Relaxed crystal structures

Ta4Co4Si7 (I4/mmm), relaxed in r2SCAN:
{"group": "I4/mmm", "cell": {"a": 12.455, "c": 4.929}, "sites": [["Ta", "8h", 0.3664, 0.3664, 0], ["Ta", "8i", 0.1906, 0, 0], ["Co", "16k", 0.1489, 0.6489, 0.25], ["Si", "4e", 0, 0, 0.2509], ["Si", "8h", 0.2092, 0.2092, 0], ["Si", "8i", 0.4055, 0, 0], ["Si", "8j", 0.2006, 0.5, 0]]}

Zr4Ni4Si7 (I4/mmm), relaxed in r2SCAN:
{"group": "I4/mmm", "cell": {"a": 12.906, "c": 5.118}, "sites": [["Zr", "8h", 0.3625, 0.3625, 0], ["Zr", "8i", 0.196, 0, 0], ["Ni", "16k", 0.1464, 0.6464, 0.25], ["Si", "4e", 0, 0, 0.2496], ["Si", "8h", 0.2103, 0.2103, 0], ["Si", "8i", 0.4089, 0, 0], ["Si", "8j", 0.2004, 0.5, 0]]}

Sc4Ni4Si7 (I4/mmm), relaxed in r2SCAN:
{"group": "I4/mmm", "cell": {"a": 13, "c": 5.003}, "sites": [["Sc", "8h", 0.3624, 0.3624, 0], ["Sc", "8i", 0.1959, 0, 0], ["Ni", "16k", 0.1468, 0.6468, 0.25], ["Si", "4e", 0, 0, 0.2499], ["Si", "8h", 0.2092, 0.2092, 0], ["Si", "8i", 0.4087, 0, 0], ["Si", "8j", 0.2018, 0.5, 0]]}

Zr4Tc4Si7 (I4/mmm), relaxed in r2SCAN:
{"group": "I4/mmm", "cell": {"a": 13.487, "c": 5.217}, "sites": [["Zr", "8h", 0.3626, 0.3626, 0], ["Zr", "8i", 0.1928, 0, 0], ["Tc", "16k", 0.1482, 0.6482, 0.25], ["Si", "4e", 0, 0, 0.2516], ["Si", "8h", 0.2043, 0.2043, 0], ["Si", "8i", 0.4121, 0, 0], ["Si", "8j", 0.2124, 0.5, 0]]}

Y4Ni4Si7 (Cmcm), relaxed in r2SCAN:
{"group": "Cmcm", "cell": {"a": 3.993, "b": 62.414, "c": 3.98}, "sites": [["Y", "4c", 0, 0.0276, 0.25], ["Y", "4c", 0, 0.3974, 0.25], ["Y", "4c", 0, 0.6582, 0.25], ["Y", "4c", 0, 0.2867, 0.25], ["Ni", "4c", 0, 0.4533, 0.25], ["Ni", "4c", 0, 0.084, 0.25], ["Ni", "4c", 0, 0.1944, 0.25], ["Ni", "4c", 0, 0.7497, 0.25], ["Si", "4c", 0, 0.4895, 0.25], ["Si", "4c", 0, 0.5652, 0.25], ["Si", "4c", 0, 0.9347, 0.25], ["Si", "4c", 0, 0.1201, 0.25], ["Si", "4c", 0, 0.8596, 0.25], ["Si", "4c", 0, 0.8218, 0.25], ["Si", "4c", 0, 0.2309, 0.25]]}

Th4Ni4Si7 (Cmcm), relaxed in r2SCAN:
{"group": "Cmcm", "cell": {"a": 4.143, "b": 62.808, "c": 4.093}, "sites": [["Th", "4c", 0, 0.0276, 0.25], ["Th", "4c", 0, 0.3976, 0.25], ["Th", "4c", 0, 0.6581, 0.25], ["Th", "4c", 0, 0.2858, 0.25], ["Ni", "4c", 0, 0.4528, 0.25], ["Ni", "4c", 0, 0.0831, 0.25], ["Ni", "4c", 0, 0.1938, 0.25], ["Ni", "4c", 0, 0.7494, 0.25], ["Si", "4c", 0, 0.4898, 0.25], ["Si", "4c", 0, 0.5653, 0.25], ["Si", "4c", 0, 0.9352, 0.25], ["Si", "4c", 0, 0.12, 0.25], ["Si", "4c", 0, 0.8605, 0.25], ["Si", "4c", 0, 0.8223, 0.25], ["Si", "4c", 0, 0.231, 0.25]]}

Gd4Ni4Si7 (Cmcm), relaxed in r2SCAN:
{"group": "Cmcm", "cell": {"a": 4.052, "b": 62.667, "c": 3.974}, "sites": [["Gd", "4c", 0, 0.0277, 0.25], ["Gd", "4c", 0, 0.3979, 0.25], ["Gd", "4c", 0, 0.6579, 0.25], ["Gd", "4c", 0, 0.2874, 0.25], ["Ni", "4c", 0, 0.4534, 0.25], ["Ni", "4c", 0, 0.0831, 0.25], ["Ni", "4c", 0, 0.8237, 0.25], ["Ni", "4c", 0, 0.2316, 0.25], ["Si", "4c", 0, 0.4895, 0.25], ["Si", "4c", 0, 0.565, 0.25], ["Si", "4c", 0, 0.9352, 0.25], ["Si", "4c", 0, 0.1193, 0.25], ["Si", "4c", 0, 0.8593, 0.25], ["Si", "4c", 0, 0.1944, 0.25], ["Si", "4c", 0, 0.75, 0.25]]}
